Relaxed structures: amorphous Sn67In25Ga8 oxide

A learned potential made each cell by melting and quenching, and DFT then relaxed it at 0 K.

A cell of the glass, with its volume free (Ga3In9O66Sn24), relaxed in r2SCAN+rVV10:
102
Lattice="10.8715 0 0 0 10.8715 0 0 0 10.8715" pbc="T T T"
O 8.109 0.831 0.015
O 7.405 8.988 0.059
O 2.565 10.291 0.338
O 2.562 4.671 0.432
O 8.169 6.263 0.362
O 10.697 6.565 0.378
Sn 1.5 2.899 0.468
O 4.791 8.158 0.525
O 5.73 0.203 0.704
O 7.984 3.708 0.667
Sn 9.674 4.809 0.925
Sn 3.92 6.305 0.863
Sn 6.867 2.012 1.06
Sn 0.767 9.948 1.153
Sn 3.831 0.603 1.389
O 5.542 4.988 1.504
Ga 6.233 8.748 1.534
O 0.119 3.57 1.842
O 9.893 8.829 1.797
O 10.71 0.687 1.896
O 4.972 2.258 1.939
O 2.294 1.799 2.02
In 8.843 10.65 2.341
O 3.188 6.82 2.604
O 6.661 7.223 2.597
O 7.973 1.618 2.712
O 8.788 5.13 2.729
O 1.562 8.996 2.743
O 7.118 9.65 2.934
Sn 6.731 5.3 3.072
O 4.042 10.467 3.102
In 0.582 2.27 3.339
Sn 4.315 3.173 3.564
O 2.384 3.82 3.607
O 6.397 3.406 3.927
Sn 10.866 8.488 3.904
Sn 2.586 5.779 4.144
O 4.688 5.135 4.196
O 0.575 6.405 4.174
O 9.132 7.557 4.165
Ga 7.2 8.169 4.163
O 9.919 10.302 4.183
Sn 3.295 9.195 4.409
Sn 9.552 5.595 4.549
In 7.738 1.943 4.73
O 9.979 3.568 4.732
O 5.28 8.253 4.685
O 7.419 5.761 4.89
O 1.289 1.447 5.052
O 4.166 2.289 5.315
O 1.35 9.377 5.278
O 2.956 7.361 5.434
O 6.751 0.321 5.667
Sn 0.114 0.059 5.877
In 5.846 4.673 5.944
O 2.665 4.92 6.009
O 9.3 1.256 6.115
O 7.527 8.28 6.056
O 4.001 9.922 6.222
In 2.286 2.866 6.298
O 7.606 3.329 6.409
O 9.479 5.497 6.624
O 9.9 9.321 6.598
In 4.895 0.851 6.712
Sn 5.262 8.303 6.698
Sn 9.726 3.296 6.792
Sn 8.028 10.129 6.819
O 6.056 6.43 7.124
Sn 2.568 6.45 7.274
O 0.653 3.253 7.433
Sn 8.03 6.604 7.505
O 5.218 3.6 7.612
O 3.213 1.652 7.76
O 0.492 0.311 7.886
O 6.441 9.271 7.996
O 3.943 7.634 8.093
O 0.862 6.899 8.211
O 6.289 1.112 8.301
In 0.123 8.898 8.309
Sn 7.02 2.967 8.365
O 8.984 2.672 8.612
O 2.545 4.946 8.641
O 8.487 10.48 8.703
O 7.574 4.984 8.78
O 9.103 7.65 8.813
O 2.088 9.404 8.806
Sn 2.361 0.478 9.132
In 4.035 3.694 9.371
O 4.44 10.296 9.387
In 9.807 0.973 9.484
Sn 6.552 10.467 9.689
Ga 3.574 8.663 9.756
O 4.877 5.631 10.012
Sn 1.254 5.809 9.97
O 6.016 3.067 10.208
O 0.093 4.147 10.248
O 0.788 1.299 10.293
O 10.548 9.488 10.32
O 3.223 2.032 10.41
Sn 6.688 5.074 10.609
O 2.53 7.271 10.574
Sn 9.179 7.986 10.854

A cell of the glass, with its volume free (Ga3In9O66Sn24), relaxed in r2SCAN+rVV10:
102
Lattice="10.8921 0 0 0 10.8921 0 0 0 10.8921" pbc="T T T"
O 6.352 0.613 0.049
O 6.701 6.557 0.236
O 1.886 7.643 0.381
O 0.335 10.225 0.412
O 1.022 5.101 0.472
O 3.811 5.359 0.608
In 8.145 1.278 0.949
In 5.062 10.179 0.931
O 9.18 3.115 1.059
Sn 5.774 4.976 1.324
In 0.166 6.812 1.335
O 6.204 2.966 1.409
Sn 3.544 7.349 1.42
O 9.371 8.061 1.462
O 1.782 2.365 1.68
In 2.359 4.365 1.928
Sn 7.498 7.446 1.92
O 6.72 9.345 2.083
O 7.585 5.333 2.331
O 3.838 9.094 2.25
Sn 10.627 9.811 2.288
O 9.075 0.242 2.461
O 5.332 6.732 2.479
O 4.837 0.749 2.622
O 10.512 5.146 2.714
O 1.34 0.12 2.884
Sn 8.888 3.858 2.889
O 0.862 8.201 2.905
O 2.794 6.223 2.999
O 4.708 4.185 3.064
Sn 5.621 2.372 3.39
O 7.624 2.281 3.498
In 3.286 10.476 3.623
O 10.154 2.459 3.719
Sn 1.214 1.924 3.786
O 1.746 3.88 3.9
O 7.412 7.778 3.968
Ga 6.651 9.519 3.966
Sn 4.47 5.927 4.206
O 10.054 9.744 4.263
Sn 9.196 0.785 4.587
O 3.056 1.505 4.612
Sn 0.403 5.238 4.592
O 10.077 6.911 4.651
O 8.778 4.675 4.776
O 5.04 9.857 4.803
Sn 0.535 8.403 4.976
O 7.617 10.523 5.211
O 2.316 9.546 5.288
O 0.284 0.951 5.414
O 5.441 2.581 5.446
O 6.297 5.652 5.358
Sn 8.211 6.617 5.388
O 1.488 6.583 5.625
O 4.085 7.297 5.627
O 3.73 4.754 5.769
O 0.255 3.955 6.157
O 8.68 1.965 6.257
Sn 4.116 9.123 6.433
Sn 3.812 1.815 6.463
Sn 9.177 3.846 6.558
Sn 5.534 4.339 6.71
O 8.453 8.129 6.692
O 0.359 9.007 6.853
Sn 1.222 10.81 6.876
O 9.33 5.812 7.038
Sn 2.893 6.245 7.015
O 1.928 1.915 7.21
O 3.494 10.869 7.203
Sn 7.581 9.819 7.284
O 7.327 3.931 7.529
O 5.779 8.838 7.548
O 9.496 10.78 7.702
O 4.507 3.042 7.897
Ga 0.969 3.318 7.854
O 6.784 0.595 7.97
O 3.049 8.08 7.972
O 4.595 5.766 8.158
O 1.973 4.885 8.267
Sn 8.468 1.55 8.384
O 9.944 3.138 8.39
O 7.224 6.443 8.484
Sn 9.154 7.204 8.521
O 1.142 10.632 8.922
In 5.605 7.477 9.173
O 8.25 8.962 9.208
O 10.754 8.017 9.429
In 3.568 4.306 9.538
Sn 7.502 4.716 9.452
Sn 10.117 9.966 9.565
O 1.203 2.707 9.765
O 7.534 2.704 9.816
In 2.247 8.973 9.758
O 9.283 5.48 9.93
O 9.281 0.813 10.139
O 5.689 4.316 10.178
Ga 5.697 2.309 10.551
O 3.818 2.47 10.555
In 10.516 3.833 10.572
O 4.481 8.304 10.654
O 3.217 10.621 10.755
Sn 2.102 1.309 10.877

A cell of the glass, with its volume free (Ga3In9O66Sn24), relaxed in r2SCAN+rVV10:
102
Lattice="10.9147 0 0 0 10.9147 0 0 0 10.9147" pbc="T T T"
O 1.322 2.358 0.075
O 4.459 4.736 0.118
O 9.206 4.817 0.349
Ga 2.372 8.288 0.252
O 0.999 5.039 0.491
O 6.572 10.907 0.794
In 1.478 0.465 0.877
Sn 10.712 3.414 0.948
O 9.217 10.824 0.913
O 4.055 9.007 1.03
Sn 7.116 2.177 1.141
In 7.923 6.221 1.215
O 5.996 7.161 1.162
Sn 7.83 9.414 1.24
Sn 4.578 0.089 1.312
O 5.127 2.068 1.296
O 1.306 9.39 1.409
O 9.116 2.36 1.588
O 6.729 4.126 1.717
O 2.605 7.094 1.79
Sn 4.659 3.977 1.886
O 2.731 3.644 2.307
O 0.388 1.535 2.429
O 8.433 7.936 2.396
O 2.965 0.716 2.479
Sn 1.777 5.421 2.453
Sn 4.551 7.793 2.632
Sn 9.513 0.76 2.933
O 0.188 4.116 2.94
O 4.689 5.811 3.02
O 0.173 6.707 2.98
O 8.307 5.437 3.108
O 5.211 10.243 3.082
O 7.381 1.962 3.238
Sn 1.053 8.465 3.22
O 8.003 10.304 3.326
O 10.645 9.972 3.563
In 1.902 2.281 3.692
O 5.098 3.456 3.875
Sn 7.114 3.972 3.868
O 2.98 8.582 3.87
Sn 9.971 5.392 4.138
O 5.872 8.054 4.258
In 3.447 10.519 4.294
In 6.466 0.47 4.392
O 2.382 5.59 4.367
In 7.935 8.331 4.352
O 8.922 3.735 4.863
Sn 4.249 5.128 4.931
O 1.771 0.576 5.008
O 9.726 1.003 5.029
O 6.471 5.329 5.244
O 9.126 6.94 5.304
O 4.663 0.791 5.378
O 0.546 8.432 5.401
O 2.496 3.215 5.528
Sn 0.178 10.466 5.539
O 0.15 5.347 5.847
O 7.16 1.703 6.043
O 6.908 9.792 6.012
O 4.285 6.848 6.073
Ga 5.533 8.306 6.116
Sn 9.041 2.47 6.395
O 4.806 4.039 6.634
Ga 1.24 4.068 6.587
In 4.034 2.184 6.715
Sn 10.537 7.079 6.746
O 0.02 2.719 7.026
O 6.909 7.335 7.113
O 4.203 9.276 7.201
Sn 6.331 5.3 7.285
O 0.446 10.419 7.444
Sn 7.039 0.272 7.506
O 7.949 3.972 7.571
O 8.873 1.094 7.886
O 1.308 7.241 7.862
In 3.432 7.417 7.91
O 2.663 1.27 8
O 9.556 8.304 8.056
O 5.303 0.897 8.209
O 1.774 4.323 8.382
O 4.796 5.814 8.458
O 10.213 5.635 8.572
Sn 3.741 10.649 8.742
In 1.07 2.242 8.906
Sn 7.573 8.048 8.938
Sn 0.359 9.167 8.971
O 7.735 10.142 9.115
O 2.394 9.288 9.349
Sn 8.789 4.414 9.35
O 7.281 5.85 9.412
O 5.607 8.232 9.477
Sn 1.104 5.907 9.572
O 10.054 2.805 9.766
O 0.075 0.076 9.92
Sn 9.085 0.84 9.91
O 3.018 6.85 9.997
O 7.575 2.202 10.126
Sn 5.09 6.446 10.336
O 0.551 7.732 10.398
O 3.444 0.418 10.617
O 8.342 8.022 10.776

A cell of the glass, with its volume free (Ga3In9O66Sn24), relaxed in r2SCAN+rVV10:
102
Lattice="10.8954 0 0 0 10.8954 0 0 0 10.8954" pbc="T T T"
O 4.744 4.903 0.332
Ga 1.706 0.594 0.381
O 8.349 2.628 0.445
O 7.202 6.673 0.534
O 3.085 9.899 0.582
O 0.558 8.591 0.774
Sn 9.371 4.263 1.03
Sn 5.21 6.754 1.032
O 2.619 2.114 1.205
O 7.329 0.43 1.541
O 10.709 2.879 1.527
Sn 4.212 3.291 1.485
O 10.495 5.864 1.604
O 3.064 7.084 1.564
O 5.588 8.671 1.565
In 9.546 1.07 1.728
In 7.636 9.153 1.859
O 0.882 0.514 2.073
O 9.535 9.914 2.244
O 2.707 4.367 2.325
O 4.791 0.597 2.534
Sn 1.604 6.097 2.588
Sn 4.169 9.644 2.609
O 5.801 3.108 2.723
O 8.28 4.89 2.681
Sn 0.528 9.475 2.722
Sn 1.396 2.763 2.785
O 5.42 5.962 2.922
O 2.412 9.19 3.204
O 0.273 7.549 3.326
Sn 6.515 1.17 3.434
O 8.406 1.91 3.408
Sn 9.456 6.442 3.361
O 7.882 7.659 3.523
O 0.529 4.571 3.625
Ga 6.58 4.606 3.648
O 7.175 10.212 3.91
O 2.86 2.238 4.173
O 0.323 1.987 4.329
O 4.958 8.668 4.274
O 2.386 6.241 4.493
O 0.334 10.311 4.586
In 4.391 6.673 4.765
In 9.337 2.609 5.121
O 7.768 4.094 5.149
Sn 1.761 0.838 5.245
O 5.636 1.605 5.215
Sn 6.849 8.723 5.166
O 5.366 4.797 5.263
O 10.074 6.151 5.279
Sn 0.961 5.075 5.516
O 3.052 10.225 5.645
In 4.155 3.175 5.67
O 8.685 8.605 6.039
Sn 10.039 10.168 6.176
O 9.055 0.948 6.349
O 5.843 7.298 6.282
O 10.714 3.636 6.36
In 4.793 0.175 6.492
O 2.537 4.421 6.585
O 0.313 8.565 6.612
O 3.204 1.65 6.77
O 6.524 9.995 6.923
Sn 7.018 4.273 7.004
Sn 9.841 7.229 7.016
O 0.816 0.437 7.088
O 3.014 7.388 7.235
In 2.103 9.311 7.314
O 8.528 5.783 7.542
O 5.447 3.13 7.573
O 0.473 5.826 7.567
O 8.517 3.122 7.745
Sn 4.886 7.687 8.093
Sn 10.033 4.33 8.194
O 4.118 9.677 8.176
In 1.997 2.157 8.346
Sn 2.474 5.638 8.29
O 4.512 5.718 8.304
O 9.436 10.051 8.266
In 9.66 1.316 8.453
O 6.785 7.933 8.777
Sn 7.386 9.876 8.837
O 0.142 2.796 9.009
O 6.794 4.865 9.047
O 7.736 0.97 9.114
O 9.617 7.566 9.06
O 2.952 3.801 9.206
Sn 4.963 4.051 9.348
O 1.372 9.066 9.266
Sn 7.963 6.457 9.615
O 2.71 0.782 9.685
Ga 4.04 10.398 9.926
O 9.396 5.012 10.044
O 1.762 6.245 10.011
O 4.308 7.769 10.148
Sn 10.349 9.288 10.06
O 5.831 10.611 10.083
O 10.744 0.38 10.487
O 8.369 9.361 10.636
O 5.181 2.463 10.685
Sn 6.839 1.398 10.807
Sn 2.306 7.985 10.757

A cell of the glass, with its volume free (Ga3In9O66Sn24), relaxed in r2SCAN+rVV10:
102
Lattice="10.8328 0 0 0 10.8328 0 0 0 10.8328" pbc="T T T"
O 0.359 4.775 0.009
Sn 7.597 2.819 0.129
O 8.188 7.663 0.131
O 8.572 4.72 0.462
Sn 10.044 8.743 0.524
Sn 1.948 3.58 0.733
O 5.854 6.748 0.724
O 0.396 10.462 0.75
O 8.947 1.637 1.136
O 2.472 6.485 1.269
O 4.347 0.222 1.417
O 10.672 6.987 1.358
Sn 6.844 8.51 1.51
O 8.619 9.686 1.611
O 3.78 4.094 1.792
O 6.563 2.339 1.899
Sn 9.968 5.202 1.893
Sn 4.346 6.064 1.94
O 2.381 1.968 2.041
Sn 4.463 2.176 1.976
O 2.564 8.99 2.286
O 0.843 4.205 2.404
Sn 1.315 10.644 2.488
Sn 8.003 0.606 2.616
O 6.434 10.19 2.674
O 7.962 7.384 2.898
O 5.232 7.847 2.861
Sn 1.461 7.375 3.002
O 0.086 8.994 2.966
In 4.37 9.818 3.137
O 0.152 1.236 3.32
O 8.771 4.403 3.334
O 5.627 5.261 3.439
O 3.084 6.163 3.643
In 1.494 2.83 3.839
O 10.425 6.461 3.776
O 2.659 0.203 3.934
O 5.009 2.019 3.947
In 6.8 3.487 3.854
Sn 9.266 8.501 4.042
O 8.081 1.906 4.233
O 8.938 10.474 4.187
Sn 6.521 6.957 4.307
O 1.755 8.174 4.972
O 7.231 8.666 5.033
Sn 9.908 1.243 5.054
O 10.663 3.126 5.119
Sn 4.05 5.212 5.132
O 2.951 3.494 5.164
Sn 9.646 4.906 5.194
O 4.537 9.715 5.209
O 7.772 5.769 5.38
O 5.615 3.889 5.749
Sn 2.453 10.022 5.676
O 5.213 6.743 5.793
O 0.537 5.632 5.946
O 9.749 8.236 5.936
O 0.432 10.645 5.854
Sn 4.444 2.158 5.974
Ga 0.594 7.449 6.25
Sn 6.207 9.771 6.307
O 2.933 0.949 6.528
O 6.022 0.926 6.638
O 3.058 5.754 6.78
O 9.323 1.073 6.977
O 9.028 4.366 7.127
Ga 1.631 4.743 7.188
In 7.012 5.159 7.289
O 3.009 9.002 7.287
Sn 10.051 9.967 7.421
O 7.946 9.838 7.524
O 0.951 3.173 7.74
In 4.237 7.265 7.731
O 0.514 8.457 7.791
In 7.596 1.646 7.936
O 3.891 2.851 7.879
O 5.754 8.722 7.96
O 6.643 3.379 8.389
In 2.21 1.659 8.461
O 5.271 5.614 8.457
O 0.764 5.827 8.507
O 0.688 0.071 8.694
O 7.69 6.598 8.802
In 10.265 4.157 8.871
Sn 2.008 9.246 9.025
Sn 7.484 8.626 9.137
Sn 4.797 3.877 9.334
O 3.314 10.774 9.433
O 9.077 2.5 9.482
O 3.136 7.577 9.484
O 9.293 9.681 9.6
O 6.808 1.128 9.912
O 2.969 4.619 10.079
Sn 1.687 6.348 10.221
O 1.236 2.199 10.319
Sn 5.023 0.274 10.369
In 10.339 1.016 10.365
O 0.873 8.231 10.354
Ga 7.23 5.908 10.549
O 4.398 2.252 10.646
O 6.153 9.389 10.574
O 6.193 4.289 10.772
